Relaxed structures from a DFT study of F at the coincidence interface of Rh(111) with two sheets of graphene

They can include metastable forms and reference structures, such as a clean host or a free molecule. Learned potentials proposed many of the starting structures, and made any amorphous part.

A periodic cell (C64FRh91), relaxed in r2SCAN+rVV10 with the first 45 atoms held:
156
Lattice="9.3746 2.3196 0 -6.6962 6.9589 0 0 0 22.1977" pbc="T T T"
C -3.356 3.497 15.655
C 5.347 3.485 15.655
C 4 3.873 15.656
C 6.356 4.457 15.656
C 3.663 5.233 15.655
C 4.673 6.205 15.656
C 5.68 2.144 15.91
C 3.005 2.914 15.913
C 7.684 4.075 15.913
C -2.361 4.456 15.91
C 2.336 5.615 15.91
C 4.34 7.546 15.913
C 4.676 1.186 16.094
C 3.344 1.572 16.113
C 7.012 1.767 16.105
C -0.698 2.72 16.113
C 8.012 2.727 16.094
C 1.674 3.304 16.094
C -1.03 4.066 16.094
C 1.343 4.65 16.105
C -2.7 5.798 16.105
C -4.032 6.185 16.094
C 2.008 6.963 16.094
C 3.008 7.923 16.113
C 2.346 0.584 16.37
C 0.992 0.979 16.419
C 0.657 2.349 16.37
C 9.347 2.323 16.37
C -0.012 5.023 16.354
C -0.347 6.391 16.391
C -1.7 6.785 16.354
C 0.67 7.366 16.354
Rh 0.968 2.531 18.628
Rh 9.034 2.502 18.628
Rh -0.329 4.842 18.623
Rh -4.348 7.182 18.628
Rh -1.699 7.15 18.623
Rh 0.985 7.182 18.623
Rh -1.703 2.513 18.7
Rh 3.668 2.546 18.7
Rh 6.334 2.536 18.697
Rh -3.027 4.827 18.697
Rh 5.01 4.845 18.724
Rh 2.348 4.853 18.697
Rh 3.69 7.157 18.7
Rh 0.982 0.982 0.79
Rh 3.667 0.981 0.779
Rh -3.036 3.302 0.79
Rh -0.359 3.307 0.789
Rh 2.325 3.3 0.793
Rh 5.003 3.304 0.786
Rh 7.678 3.302 0.792
Rh -4.372 5.622 0.794
Rh -1.696 5.621 0.78
Rh 0.982 5.62 0.782
Rh 3.662 5.619 0.788
Rh -0.358 7.941 0.785
Rh 2.318 7.936 0.788
Rh -1.698 2.527 2.981
Rh 0.974 2.529 2.98
Rh 3.649 2.533 2.969
Rh 6.34 2.529 2.975
Rh 9.017 2.528 2.981
Rh -0.361 4.85 2.974
Rh 2.312 4.85 2.971
Rh -3.037 4.851 2.975
Rh 4.995 4.85 2.972
Rh -4.38 7.166 2.971
Rh -1.696 7.173 2.965
Rh 0.982 7.169 2.971
Rh 3.658 7.17 2.976
Rh 4.98 1.766 5.149
Rh 2.314 1.749 5.154
Rh -0.366 1.758 5.17
Rh -1.705 4.079 5.168
Rh 0.974 4.072 5.162
Rh 3.651 4.073 5.162
Rh 6.329 4.079 5.168
Rh -5.714 6.399 5.165
Rh -3.034 6.403 5.153
Rh -0.373 6.405 5.162
Rh 2.314 6.398 5.154
Rh 5 6.402 5.164
Rh 0.964 8.721 5.163
Rh 0.972 0.988 7.321
Rh 3.649 0.988 7.311
Rh -3.045 3.304 7.333
Rh -0.369 3.307 7.329
Rh 2.31 3.314 7.344
Rh 4.989 3.307 7.325
Rh 7.669 3.31 7.33
Rh -4.395 5.621 7.347
Rh -1.711 5.624 7.328
Rh 0.968 5.624 7.299
Rh 3.651 5.625 7.304
Rh -0.364 7.945 7.344
Rh 2.307 7.948 7.301
Rh 2.307 4.766 9.426
Rh 0.885 7.21 9.425
Rh 3.709 7.219 9.436
Rh -1.706 2.534 9.49
Rh 0.964 2.518 9.481
Rh 3.65 2.522 9.478
Rh 6.321 2.541 9.477
Rh 9.005 2.554 9.47
Rh -0.395 4.839 9.472
Rh 5.007 4.848 9.485
Rh -3.043 4.862 9.483
Rh -4.38 7.185 9.476
Rh -1.727 7.182 9.473
F 2.252 6.385 10.809
C 4.424 2.575 12.647
C -1.933 3.158 12.633
C -3.275 3.547 12.61
C 5.428 3.54 12.588
C 5.088 4.9 12.586
C 2.416 0.643 12.75
C -1.601 1.802 12.66
C 2.081 1.998 12.733
C 0.742 2.385 12.749
C 3.083 2.967 12.685
C 6.769 3.15 12.662
C -3.611 4.897 12.7
C 4.762 1.223 12.754
C -0.263 1.415 12.751
C 7.103 1.804 12.85
C 0.408 3.74 12.818
C -0.931 4.124 12.774
C 2.749 4.32 12.788
C -4.95 5.281 12.817
C 3.755 5.288 12.765
C -1.265 5.476 12.842
C -2.603 5.863 12.765
C -5.284 6.636 12.828
C -2.94 7.216 12.766
C 0.072 0.064 12.853
C 1.413 4.705 12.924
C 3.426 6.637 12.934
C -0.598 7.797 12.88
C -0.262 6.442 12.976
C 1.746 8.376 12.967
C 1.077 6.055 13.059
C 2.086 7.026 13.081
Rh 2.317 1.749 20.831
Rh 5.008 1.741 20.822
Rh -0.344 1.751 20.834
Rh -1.681 4.082 20.824
Rh 0.982 4.061 20.815
Rh 3.654 4.067 20.834
Rh 6.356 4.07 20.834
Rh -5.712 6.402 20.834
Rh -3.039 6.403 20.812
Rh -0.351 6.394 20.814
Rh 2.313 6.399 20.825
Rh 5.003 6.407 20.835
Rh 1 8.714 20.816

A periodic cell (C64FRh91), relaxed in r2SCAN+rVV10 with the first 45 atoms held:
156
Lattice="9.3746 2.3196 0 -6.6962 6.9589 0 0 0 22.1977" pbc="T T T"
C -3.356 3.497 15.655
C 5.347 3.485 15.655
C 4 3.873 15.656
C 6.356 4.457 15.656
C 3.663 5.233 15.655
C 4.673 6.205 15.656
C 5.68 2.144 15.91
C 3.005 2.914 15.913
C 7.684 4.075 15.913
C -2.361 4.456 15.91
C 2.336 5.615 15.91
C 4.34 7.546 15.913
C 4.676 1.186 16.094
C 3.344 1.572 16.113
C 7.012 1.767 16.105
C -0.698 2.72 16.113
C 8.012 2.727 16.094
C 1.674 3.304 16.094
C -1.03 4.066 16.094
C 1.343 4.65 16.105
C -2.7 5.798 16.105
C -4.032 6.185 16.094
C 2.008 6.963 16.094
C 3.008 7.923 16.113
C 2.346 0.584 16.37
C 0.992 0.979 16.419
C 0.657 2.349 16.37
C 9.347 2.323 16.37
C -0.012 5.023 16.354
C -0.347 6.391 16.391
C -1.7 6.785 16.354
C 0.67 7.366 16.354
Rh 0.968 2.531 18.628
Rh 9.034 2.502 18.628
Rh -0.329 4.842 18.623
Rh -4.348 7.182 18.628
Rh -1.699 7.15 18.623
Rh 0.985 7.182 18.623
Rh -1.703 2.513 18.7
Rh 3.668 2.546 18.7
Rh 6.334 2.536 18.697
Rh -3.027 4.827 18.697
Rh 5.01 4.845 18.724
Rh 2.348 4.853 18.697
Rh 3.69 7.157 18.7
Rh 0.991 0.979 0.793
Rh 3.676 0.978 0.789
Rh -3.029 3.3 0.786
Rh -0.351 3.305 0.789
Rh 2.332 3.3 0.793
Rh 5.011 3.3 0.786
Rh 7.685 3.299 0.793
Rh -4.365 5.616 0.793
Rh -1.687 5.619 0.782
Rh 0.991 5.618 0.782
Rh 3.67 5.615 0.786
Rh -0.348 7.938 0.782
Rh 2.327 7.932 0.789
Rh -1.685 2.524 2.978
Rh 0.99 2.524 2.98
Rh 3.666 2.524 2.978
Rh 6.352 2.524 2.972
Rh 9.029 2.526 2.98
Rh -0.35 4.845 2.974
Rh 2.325 4.843 2.971
Rh 5.008 4.846 2.965
Rh -3.028 4.851 2.972
Rh -4.368 7.168 2.98
Rh -1.688 7.167 2.974
Rh 0.992 7.164 2.974
Rh 3.669 7.169 2.977
Rh -0.358 1.758 5.162
Rh 2.337 1.76 5.162
Rh 5.013 1.756 5.161
Rh -1.693 4.077 5.16
Rh 0.989 4.077 5.165
Rh 3.671 4.079 5.163
Rh 6.34 4.073 5.164
Rh -5.705 6.383 5.162
Rh -3.025 6.392 5.166
Rh -0.349 6.393 5.166
Rh 2.328 6.388 5.16
Rh 5.011 6.388 5.163
Rh 0.988 8.711 5.166
Rh 0.99 0.98 7.279
Rh 3.671 0.977 7.326
Rh -3.028 3.299 7.325
Rh -0.348 3.305 7.325
Rh 2.327 3.303 7.329
Rh 5.006 3.3 7.326
Rh 7.684 3.297 7.33
Rh -4.364 5.619 7.33
Rh -1.688 5.619 7.329
Rh 0.99 5.621 7.329
Rh 3.669 5.62 7.326
Rh -0.351 7.939 7.329
Rh 2.323 7.938 7.326
Rh 8.994 2.5 9.437
Rh 0.981 2.567 9.435
Rh -4.33 7.151 9.437
Rh -1.706 2.538 9.471
Rh 3.686 2.535 9.473
Rh 6.344 2.523 9.479
Rh -3.025 4.846 9.48
Rh 2.327 4.849 9.48
Rh 5.007 4.846 9.495
Rh -0.357 4.854 9.477
Rh 3.666 7.145 9.471
Rh -1.679 7.166 9.477
Rh 0.985 7.155 9.477
F 0.99 0.987 10.903
C 5.001 4.889 12.518
C -3.365 3.54 12.585
C 5.336 3.53 12.58
C 3.656 5.278 12.583
C 4.328 2.565 12.697
C -2.025 3.148 12.699
C 6.678 3.147 12.698
C 2.653 4.307 12.695
C -3.704 4.893 12.708
C 3.325 6.634 12.704
C 4.664 1.216 12.813
C -1.688 1.794 12.788
C 7.01 1.797 12.812
C 2.986 2.951 12.786
C -1.025 4.115 12.812
C 1.318 4.696 12.809
C -5.045 5.283 12.8
C -1.36 5.469 12.816
C -2.7 5.855 12.82
C 0.983 6.05 12.812
C 1.988 7.017 12.815
C -0.692 7.788 12.813
C 0.315 3.727 12.903
C -0.356 6.436 12.853
C -3.037 7.208 12.913
C 1.653 8.37 12.911
C -0.364 1.412 13.03
C 1.993 1.995 13.029
C 0.647 2.381 13.043
C -5.377 6.62 13.041
C -0.025 0.053 13.053
C 2.327 0.635 13.054
Rh -0.339 1.75 20.834
Rh 2.324 1.747 20.834
Rh 5.011 1.739 20.823
Rh -1.676 4.08 20.823
Rh 0.986 4.059 20.816
Rh 3.66 4.063 20.833
Rh 6.362 4.068 20.833
Rh -5.707 6.402 20.835
Rh -3.035 6.404 20.816
Rh -0.348 6.392 20.814
Rh 2.318 6.398 20.823
Rh 5.006 6.406 20.833
Rh 1.006 8.713 20.816

A periodic cell (C64FRh91), relaxed in r2SCAN+rVV10 with the first 45 atoms held:
156
Lattice="9.3746 2.3196 0 -6.6962 6.9589 0 0 0 22.1977" pbc="T T T"
C -3.356 3.497 15.655
C 5.347 3.485 15.655
C 4 3.873 15.656
C 6.356 4.457 15.656
C 3.663 5.233 15.655
C 4.673 6.205 15.656
C 5.68 2.144 15.91
C 3.005 2.914 15.913
C 7.684 4.075 15.913
C -2.361 4.456 15.91
C 2.336 5.615 15.91
C 4.34 7.546 15.913
C 4.676 1.186 16.094
C 3.344 1.572 16.113
C 7.012 1.767 16.105
C -0.698 2.72 16.113
C 8.012 2.727 16.094
C 1.674 3.304 16.094
C -1.03 4.066 16.094
C 1.343 4.65 16.105
C -2.7 5.798 16.105
C -4.032 6.185 16.094
C 2.008 6.963 16.094
C 3.008 7.923 16.113
C 2.346 0.584 16.37
C 0.992 0.979 16.419
C 0.657 2.349 16.37
C 9.347 2.323 16.37
C -0.012 5.023 16.354
C -0.347 6.391 16.391
C -1.7 6.785 16.354
C 0.67 7.366 16.354
Rh 0.968 2.531 18.628
Rh 9.034 2.502 18.628
Rh -0.329 4.842 18.623
Rh -4.348 7.182 18.628
Rh -1.699 7.15 18.623
Rh 0.985 7.182 18.623
Rh -1.703 2.513 18.7
Rh 3.668 2.546 18.7
Rh 6.334 2.536 18.697
Rh -3.027 4.827 18.697
Rh 5.01 4.845 18.724
Rh 2.348 4.853 18.697
Rh 3.69 7.157 18.7
Rh 0.986 0.973 0.793
Rh 3.671 0.973 0.788
Rh -3.033 3.293 0.785
Rh -0.356 3.3 0.785
Rh 2.326 3.294 0.791
Rh 5.006 3.294 0.789
Rh 7.682 3.293 0.788
Rh -4.37 5.61 0.791
Rh -1.692 5.613 0.783
Rh 0.987 5.612 0.782
Rh 3.665 5.611 0.787
Rh -0.351 7.932 0.783
Rh 2.322 7.927 0.787
Rh -1.693 2.515 2.969
Rh 0.984 2.517 2.978
Rh 3.659 2.517 2.977
Rh 6.344 2.513 2.972
Rh 9.023 2.518 2.976
Rh -3.034 4.842 2.972
Rh -0.359 4.838 2.969
Rh 2.319 4.837 2.973
Rh 5.001 4.835 2.967
Rh -4.374 7.16 2.978
Rh -1.696 7.159 2.972
Rh 0.986 7.157 2.973
Rh 3.664 7.16 2.977
Rh -0.365 1.742 5.163
Rh 2.314 1.748 5.159
Rh 5.006 1.749 5.159
Rh -1.695 4.06 5.161
Rh 0.977 4.069 5.157
Rh 3.66 4.066 5.164
Rh 6.339 4.067 5.16
Rh -5.716 6.379 5.167
Rh -3.035 6.372 5.157
Rh -0.357 6.383 5.165
Rh 2.321 6.382 5.165
Rh 4.998 6.375 5.157
Rh 0.984 8.702 5.16
Rh 0.975 0.964 7.322
Rh 3.658 0.965 7.275
Rh -3.04 3.287 7.321
Rh -0.359 3.286 7.317
Rh 2.318 3.292 7.322
Rh 4.994 3.292 7.33
Rh 7.673 3.287 7.322
Rh -4.384 5.603 7.326
Rh -1.696 5.606 7.328
Rh 0.982 5.607 7.328
Rh 3.657 5.608 7.328
Rh -0.358 7.924 7.33
Rh 2.316 7.925 7.326
Rh 3.654 2.551 9.425
Rh -4.415 7.12 9.426
Rh -1.665 7.135 9.442
Rh -1.7 2.511 9.481
Rh 0.952 2.52 9.461
Rh 6.355 2.52 9.474
Rh 9.006 2.508 9.476
Rh -3.039 4.814 9.464
Rh -0.361 4.823 9.474
Rh 2.307 4.832 9.48
Rh 4.997 4.838 9.49
Rh 0.985 7.144 9.477
Rh 3.647 7.142 9.481
F 3.576 0.995 10.893
C 4.991 4.898 12.543
C -2.037 3.165 12.642
C -3.377 3.555 12.591
C 3.649 5.287 12.591
C 3.317 6.645 12.649
C -1.703 1.808 12.652
C 6.664 3.157 12.686
C 5.321 3.539 12.663
C 2.647 4.316 12.694
C -3.71 4.907 12.747
C -0.03 0.07 12.809
C -0.366 1.422 12.776
C 6.997 1.808 12.814
C 0.641 2.387 12.827
C 2.983 2.967 12.848
C 0.305 3.742 12.784
C -1.036 4.132 12.764
C 1.309 4.709 12.763
C -5.052 5.292 12.753
C 0.973 6.062 12.805
C 1.977 7.028 12.753
C 1.642 8.381 12.784
C 4.324 2.581 12.879
C -1.37 5.481 12.901
C -0.363 6.447 12.936
C -5.386 6.641 12.903
C 1.978 2.002 12.958
C -2.712 5.868 12.96
C -0.701 7.803 12.964
C 2.309 0.646 13.066
C 4.66 1.234 13.07
C -3.045 7.215 13.131
Rh -0.34 1.746 20.832
Rh 2.321 1.744 20.834
Rh 5.008 1.735 20.824
Rh -1.68 4.078 20.823
Rh 0.983 4.056 20.813
Rh 3.658 4.06 20.834
Rh 6.357 4.062 20.832
Rh -5.709 6.399 20.834
Rh -3.038 6.4 20.815
Rh -0.351 6.39 20.814
Rh 2.315 6.394 20.824
Rh 5.004 6.401 20.832
Rh 1.003 8.71 20.814

A periodic cell (C64FRh90), relaxed in r2SCAN+rVV10 with the first 45 atoms held:
155
Lattice="9.3746 2.3196 0 -6.6962 6.9589 0 0 0 22.1977" pbc="T T T"
C -3.356 3.497 15.655
C 5.347 3.485 15.655
C 4 3.873 15.656
C 6.356 4.457 15.656
C 3.663 5.233 15.655
C 4.673 6.205 15.656
C 5.68 2.144 15.91
C 3.005 2.914 15.913
C 7.684 4.075 15.913
C -2.361 4.456 15.91
C 2.336 5.615 15.91
C 4.34 7.546 15.913
C 4.676 1.186 16.094
C 3.344 1.572 16.113
C 7.012 1.767 16.105
C -0.698 2.72 16.113
C 8.012 2.727 16.094
C 1.674 3.304 16.094
C -1.03 4.066 16.094
C 1.343 4.65 16.105
C -2.7 5.798 16.105
C -4.032 6.185 16.094
C 2.008 6.963 16.094
C 3.008 7.923 16.113
C 2.346 0.584 16.37
C 0.992 0.979 16.419
C 0.657 2.349 16.37
C 9.347 2.323 16.37
C -0.012 5.023 16.354
C -0.347 6.391 16.391
C -1.7 6.785 16.354
C 0.67 7.366 16.354
Rh 0.968 2.531 18.628
Rh 9.034 2.502 18.628
Rh -0.329 4.842 18.623
Rh -4.348 7.182 18.628
Rh -1.699 7.15 18.623
Rh 0.985 7.182 18.623
Rh -1.703 2.513 18.7
Rh 3.668 2.546 18.7
Rh 6.334 2.536 18.697
Rh -3.027 4.827 18.697
Rh 5.01 4.845 18.724
Rh 2.348 4.853 18.697
Rh 3.69 7.157 18.7
Rh 0.994 0.982 0.808
Rh 3.679 0.98 0.806
Rh -3.03 3.302 0.802
Rh -0.351 3.307 0.802
Rh 2.333 3.303 0.803
Rh 5.012 3.302 0.802
Rh 7.687 3.301 0.805
Rh -4.364 5.621 0.806
Rh -1.69 5.621 0.803
Rh 0.99 5.62 0.796
Rh 3.67 5.62 0.804
Rh -0.346 7.939 0.798
Rh 2.327 7.936 0.801
Rh -1.686 2.528 3
Rh 0.987 2.532 2.997
Rh 3.665 2.531 2.995
Rh 6.35 2.528 2.994
Rh 9.025 2.531 3
Rh -3.033 4.848 3.004
Rh -0.349 4.848 2.992
Rh 2.326 4.847 2.998
Rh 5.007 4.845 2.992
Rh -4.371 7.18 3.001
Rh -1.682 7.167 3.002
Rh 0.995 7.167 2.992
Rh 3.668 7.167 2.993
Rh -0.348 1.756 5.193
Rh 2.326 1.752 5.183
Rh 5.006 1.764 5.192
Rh -1.69 4.081 5.196
Rh 0.992 4.084 5.189
Rh 3.664 4.081 5.199
Rh 6.343 4.078 5.192
Rh -5.708 6.384 5.181
Rh -3.037 6.401 5.188
Rh -0.36 6.402 5.182
Rh 2.328 6.392 5.199
Rh 5.009 6.394 5.189
Rh 0.989 8.714 5.191
Rh 3.667 0.99 7.341
Rh -0.334 3.317 7.348
Rh -4.368 5.617 7.346
Rh -0.344 7.947 7.349
Rh 0.993 0.997 7.354
Rh -3.031 3.304 7.362
Rh 2.328 3.33 7.377
Rh 4.996 3.315 7.361
Rh 7.689 3.313 7.354
Rh -1.68 5.62 7.36
Rh 1.016 5.62 7.379
Rh 3.639 5.605 7.41
Rh 2.338 7.936 7.353
Rh -1.697 2.531 9.518
Rh 1.026 2.462 9.485
Rh 3.702 2.5 9.491
Rh 6.363 2.536 9.512
Rh 9.047 2.542 9.501
Rh 5.022 4.846 9.51
Rh -3.022 4.856 9.502
Rh -0.401 4.943 9.492
Rh -4.362 7.163 9.494
Rh -1.683 7.194 9.491
Rh 1.003 7.22 9.48
Rh 3.679 7.179 9.498
F 1.323 4.288 10.437
C 5.272 3.331 12.535
C 4.935 4.687 12.463
C 5.948 5.657 12.503
C 4.267 2.367 12.633
C 6.613 2.945 12.587
C -2.086 2.951 12.612
C 7.62 3.915 12.626
C -3.763 4.69 12.563
C 3.592 5.072 12.576
C 3.259 6.427 12.591
C 4.267 7.396 12.561
C -0.419 1.21 12.726
C 2.929 2.758 12.721
C -2.76 5.652 12.704
C -5.441 6.427 12.663
C 1.923 6.812 12.735
C -3.097 7.006 12.728
C -4.437 7.394 12.711
C -2.092 7.973 12.726
C 1.588 8.166 12.713
C 0.249 8.553 12.713
C 2.594 9.134 12.687
C 1.925 1.789 12.782
C 0.586 2.176 12.819
C -1.086 3.913 12.793
C 2.597 4.111 12.759
C -1.423 5.267 12.814
C -0.754 7.586 12.782
C 0.252 3.528 12.898
C 1.261 4.495 12.911
C 0.923 5.847 12.878
C -0.418 6.235 12.877
Rh 2.324 1.749 20.84
Rh 5.011 1.74 20.834
Rh -0.339 1.751 20.843
Rh -1.677 4.083 20.834
Rh 0.986 4.061 20.823
Rh 3.66 4.066 20.841
Rh 6.361 4.069 20.842
Rh -5.707 6.404 20.842
Rh -3.034 6.405 20.826
Rh -0.348 6.394 20.821
Rh 2.318 6.397 20.832
Rh 5.007 6.405 20.838
Rh 1.005 8.715 20.823

A slab (C64FRh91), relaxed in r2SCAN+rVV10 with the first 45 atoms held:
156
Lattice="9.3746 2.3196 0 -6.6962 6.9589 0 0 0 32.23" pbc="T T F"
C -3.356 3.497 9.67
C 5.347 3.485 9.67
C 4 3.873 9.671
C 6.356 4.457 9.671
C 3.663 5.233 9.67
C 4.673 6.205 9.671
C 5.68 2.144 9.925
C 3.005 2.914 9.928
C 7.684 4.075 9.928
C -2.361 4.456 9.925
C 2.336 5.615 9.925
C 4.34 7.546 9.928
C 4.676 1.186 10.109
C 3.344 1.572 10.128
C 7.012 1.767 10.12
C -0.698 2.72 10.128
C 8.012 2.727 10.109
C 1.674 3.304 10.109
C -1.03 4.066 10.109
C 1.343 4.65 10.12
C -2.7 5.798 10.12
C -4.032 6.185 10.109
C 2.008 6.963 10.109
C 3.008 7.923 10.128
C 2.346 0.584 10.385
C 0.992 0.979 10.434
C 0.657 2.349 10.385
C 9.347 2.323 10.385
C -0.012 5.023 10.369
C -0.347 6.391 10.406
C -1.7 6.785 10.369
C 0.67 7.366 10.369
Rh 0.968 2.531 12.643
Rh 9.034 2.502 12.643
Rh -0.329 4.842 12.638
Rh -4.348 7.182 12.643
Rh -1.699 7.15 12.638
Rh 0.985 7.182 12.638
Rh -1.703 2.513 12.715
Rh 3.668 2.546 12.715
Rh 6.334 2.536 12.712
Rh -3.027 4.827 12.712
Rh 5.01 4.845 12.739
Rh 2.348 4.853 12.712
Rh 3.69 7.157 12.715
C -3.374 3.521 6.534
C 5.331 3.52 6.533
C 4.996 4.874 6.502
C 3.656 5.26 6.535
C -1.7 1.781 6.602
C 4.326 2.554 6.585
C 2.987 2.941 6.605
C -2.035 3.134 6.583
C 6.67 3.134 6.583
C 2.652 4.294 6.587
C -3.709 4.874 6.587
C -5.048 5.26 6.607
C 3.322 6.614 6.588
C -0.026 0.041 6.679
C 2.317 0.621 6.681
C 4.661 1.202 6.655
C -0.362 1.395 6.667
C 7.004 1.782 6.653
C 1.983 1.975 6.67
C 0.643 2.361 6.678
C 0.309 3.714 6.673
C -1.031 4.1 6.653
C 1.314 4.68 6.655
C -1.366 5.453 6.679
C -2.705 5.839 6.656
C 0.979 6.033 6.68
C -0.361 6.42 6.706
C -5.383 6.613 6.671
C 1.983 7 6.656
C -3.04 7.193 6.675
C -0.696 7.774 6.679
C 1.648 8.353 6.674
Rh 0.986 4.061 14.84
Rh -3.032 6.403 14.84
Rh -0.346 6.392 14.84
Rh 1.005 8.712 14.84
Rh -0.339 1.75 14.858
Rh 2.326 1.747 14.858
Rh 5.011 1.739 14.851
Rh -1.674 4.079 14.851
Rh 3.661 4.064 14.859
Rh 6.361 4.068 14.859
Rh -5.705 6.399 14.858
Rh 2.319 6.398 14.85
Rh 5.008 6.404 14.859
Rh 0.992 0.98 17.018
Rh 3.673 0.978 17.024
Rh -3.028 3.301 17.021
Rh -0.347 3.302 17.024
Rh 2.333 3.301 17.022
Rh 5.012 3.3 17.021
Rh 7.686 3.3 17.022
Rh -4.365 5.617 17.022
Rh -1.687 5.619 17.013
Rh 0.992 5.619 17.013
Rh 3.67 5.617 17.021
Rh -0.347 7.939 17.013
Rh 2.328 7.937 17.024
Rh -1.685 2.526 19.221
Rh 0.989 2.528 19.218
Rh 3.67 2.527 19.221
Rh 6.353 2.521 19.215
Rh 9.029 2.523 19.217
Rh -0.349 4.846 19.213
Rh 2.326 4.846 19.214
Rh 5.01 4.846 19.212
Rh -3.022 4.852 19.215
Rh -4.362 7.168 19.218
Rh -1.684 7.167 19.213
Rh 0.994 7.164 19.213
Rh 3.672 7.167 19.222
Rh -0.345 1.748 21.412
Rh 2.328 1.756 21.413
Rh 5.007 1.755 21.415
Rh -1.683 4.068 21.415
Rh 0.992 4.069 21.416
Rh 3.672 4.072 21.411
Rh 6.351 4.074 21.411
Rh -5.698 6.397 21.412
Rh -3.027 6.396 21.417
Rh -0.346 6.393 21.403
Rh 2.336 6.397 21.416
Rh 5.011 6.393 21.412
Rh 0.999 8.714 21.417
Rh 0.993 0.981 23.575
Rh 3.693 0.967 23.623
Rh -3.025 3.301 23.579
Rh -0.344 3.326 23.624
Rh 2.336 3.297 23.579
Rh 5.013 3.301 23.579
Rh 7.691 3.305 23.58
Rh -4.368 5.619 23.579
Rh -1.683 5.621 23.572
Rh 0.992 5.621 23.572
Rh 3.672 5.619 23.579
Rh -0.346 7.938 23.572
Rh 2.309 7.928 23.624
Rh -1.688 2.522 25.734
Rh 0.999 2.518 25.733
Rh 3.667 2.533 25.734
Rh 9.034 2.538 25.733
Rh 6.348 2.557 25.723
Rh -3.05 4.832 25.724
Rh -0.343 4.808 25.747
Rh 2.358 4.834 25.723
Rh 5.01 4.848 25.732
Rh -4.375 7.167 25.732
Rh -1.721 7.183 25.746
Rh 1.024 7.189 25.747
Rh 3.678 7.169 25.734
F -0.334 6.397 27.306

A slab (C64FRh91), relaxed in r2SCAN+rVV10 with the first 45 atoms held:
156
Lattice="9.3746 2.3196 0 -6.6962 6.9589 0 0 0 32.23" pbc="T T F"
C -3.356 3.497 9.67
C 5.347 3.485 9.67
C 4 3.873 9.671
C 6.356 4.457 9.671
C 3.663 5.233 9.67
C 4.673 6.205 9.671
C 5.68 2.144 9.925
C 3.005 2.914 9.928
C 7.684 4.075 9.928
C -2.361 4.456 9.925
C 2.336 5.615 9.925
C 4.34 7.546 9.928
C 4.676 1.186 10.109
C 3.344 1.572 10.128
C 7.012 1.767 10.12
C -0.698 2.72 10.128
C 8.012 2.727 10.109
C 1.674 3.304 10.109
C -1.03 4.066 10.109
C 1.343 4.65 10.12
C -2.7 5.798 10.12
C -4.032 6.185 10.109
C 2.008 6.963 10.109
C 3.008 7.923 10.128
C 2.346 0.584 10.385
C 0.992 0.979 10.434
C 0.657 2.349 10.385
C 9.347 2.323 10.385
C -0.012 5.023 10.369
C -0.347 6.391 10.406
C -1.7 6.785 10.369
C 0.67 7.366 10.369
Rh 0.968 2.531 12.643
Rh 9.034 2.502 12.643
Rh -0.329 4.842 12.638
Rh -4.348 7.182 12.643
Rh -1.699 7.15 12.638
Rh 0.985 7.182 12.638
Rh -1.703 2.513 12.715
Rh 3.668 2.546 12.715
Rh 6.334 2.536 12.712
Rh -3.027 4.827 12.712
Rh 5.01 4.845 12.739
Rh 2.348 4.853 12.712
Rh 3.69 7.157 12.715
C -3.33 3.53 6.538
C 5.375 3.529 6.532
C 5.04 4.883 6.503
C 3.7 5.269 6.535
C -1.656 1.79 6.606
C 4.37 2.563 6.582
C 3.031 2.949 6.6
C -1.991 3.143 6.589
C 6.714 3.143 6.586
C 2.696 4.303 6.583
C -3.665 4.883 6.592
C -5.004 5.269 6.611
C 3.366 6.623 6.59
C 0.018 0.05 6.683
C 2.361 0.63 6.681
C 4.705 1.211 6.653
C -0.318 1.403 6.671
C 7.048 1.79 6.655
C 2.027 1.984 6.668
C 0.687 2.37 6.679
C 0.352 3.723 6.674
C -0.987 4.109 6.658
C 1.358 4.689 6.654
C -1.322 5.462 6.683
C -2.661 5.848 6.66
C 1.023 6.042 6.681
C -0.317 6.429 6.707
C -5.339 6.622 6.674
C 2.027 7.008 6.658
C -2.996 7.202 6.676
C -0.652 7.783 6.679
C 1.692 8.362 6.677
Rh -1.674 4.081 14.849
Rh 0.987 4.06 14.841
Rh -3.033 6.403 14.841
Rh -0.345 6.393 14.841
Rh 1.007 8.715 14.84
Rh -0.337 1.75 14.862
Rh 2.325 1.746 14.86
Rh 5.013 1.74 14.851
Rh 3.661 4.065 14.86
Rh 6.362 4.068 14.86
Rh -5.705 6.402 14.861
Rh 2.32 6.398 14.85
Rh 5.008 6.404 14.86
Rh 0.992 0.98 17.028
Rh 3.678 0.98 17.021
Rh -3.026 3.303 17.02
Rh -0.347 3.306 17.022
Rh 2.334 3.301 17.024
Rh 5.013 3.302 17.021
Rh 7.687 3.303 17.027
Rh -4.365 5.619 17.023
Rh -1.686 5.621 17.014
Rh 0.993 5.619 17.014
Rh 3.672 5.618 17.021
Rh -0.345 7.94 17.014
Rh 2.327 7.935 17.021
Rh -1.682 2.525 19.219
Rh 0.994 2.526 19.223
Rh 3.67 2.527 19.22
Rh 6.353 2.522 19.215
Rh 9.032 2.527 19.222
Rh -0.347 4.848 19.214
Rh 2.329 4.847 19.214
Rh 5.012 4.847 19.211
Rh -3.022 4.853 19.215
Rh -4.362 7.169 19.223
Rh -1.685 7.168 19.217
Rh 0.994 7.166 19.215
Rh 3.674 7.171 19.218
Rh -0.345 1.755 21.425
Rh 2.334 1.757 21.416
Rh 5.014 1.755 21.417
Rh -1.682 4.07 21.406
Rh 0.995 4.077 21.415
Rh 3.674 4.076 21.412
Rh 6.352 4.075 21.414
Rh -5.7 6.393 21.419
Rh -3.019 6.393 21.418
Rh -0.344 6.394 21.417
Rh 2.335 6.395 21.413
Rh 5.016 6.394 21.411
Rh 0.996 8.715 21.41
Rh 0.999 0.983 23.584
Rh 3.683 0.978 23.601
Rh -3.02 3.307 23.579
Rh -0.346 3.31 23.582
Rh 2.337 3.302 23.584
Rh 5.012 3.3 23.581
Rh 7.687 3.3 23.584
Rh -4.359 5.624 23.584
Rh -1.683 5.637 23.609
Rh 0.993 5.626 23.584
Rh 3.674 5.623 23.579
Rh -0.354 7.936 23.604
Rh 2.331 7.942 23.582
Rh -1.685 2.532 25.731
Rh 0.991 2.534 25.731
Rh 3.659 2.547 25.731
Rh 6.361 2.547 25.73
Rh 9.03 2.533 25.732
Rh -3.03 4.836 25.73
Rh -0.336 4.839 25.732
Rh 2.335 4.854 25.732
Rh 5.011 4.854 25.73
Rh -4.382 7.169 25.731
Rh 1.014 7.173 25.731
Rh 3.673 7.169 25.732
Rh -1.684 7.17 25.788
F -1.745 7.364 27.713
